Relaxed structures from a DFT study of the gas-phase ligand exchange TaF5 + AlCl3 → TaClF4 + AlCl2F

They can include metastable forms and fragments. Learned potentials proposed many of the starting structures.

A free molecule (5 F and 1 Ta atoms, singlet), relaxed in ωB97X-D3(BJ):
6
pbc="F F F"
Ta 0 0 0
F 1.803 -0.152 0.385
F -0.576 1.234 -1.252
F 0.18 -1.29 -1.354
F -0.181 1.29 1.356
F -1.227 -1.082 0.865

A free molecule (1 Cl, 4 F and 1 Ta atoms, singlet), relaxed in ωB97X-D3(BJ):
6
pbc="F F F"
Ta -0.052 0.005 -0.015
Cl 2.122 -0.182 0.602
F -0.465 1.243 -1.326
F 0.099 -1.294 -1.362
F -0.424 1.32 1.272
F -1.281 -1.092 0.829

The products' complex (1 Al, 3 Cl, 5 F and 1 Ta atoms, singlet), relaxed in ωB97X-D3(BJ):
10
pbc="F F F"
Ta 1.055 -0.477 -0.527
F 0.939 -1.563 0.984
F -1.059 -0.656 -0.434
F 0.247 0.963 0.775
F 1.21 -1.87 -1.711
F 0.617 0.79 -1.822
Al -1.519 0.636 0.713
Cl -2.512 2.171 -0.254
Cl 3.196 0.165 -0.233
Cl -2.174 -0.159 2.508

An intermediate (1 Al, 3 Cl, 5 F and 1 Ta atoms, singlet), relaxed in ωB97X-D3(BJ):
10
pbc="F F F"
Ta -0.132 -0.069 -1.344
F -0.886 -0.554 0.548
F 0.861 0.562 -2.755
F 0.877 -1.616 -1.074
F -1.501 -0.932 -2.219
F -1.094 1.505 -1.062
Al 0.149 0.076 1.865
Cl 1.076 -1.5 2.837
Cl -0.86 1.569 2.888
Cl 1.51 0.959 0.315
